Relaxed structures: LiIrS2

In LiIrS2, every Li atom was replaced by Na or K. Each began in the structure of LiIrS2, and the atoms and the lattice relaxed within its symmetry.

LiIrS2 (P-3m1), relaxed in PBEsol (GPAW) (doubtful: two programs disagree under PBEsol):
{"group": "P-3m1", "cell": {"a": 3.607, "c": 5.55}, "sites": [["Ir", "1b", 0, 0, 0.5], ["Li", "1a", 0, 0, 0], ["S", "2d", "1/3", "2/3", 0.2924]]}
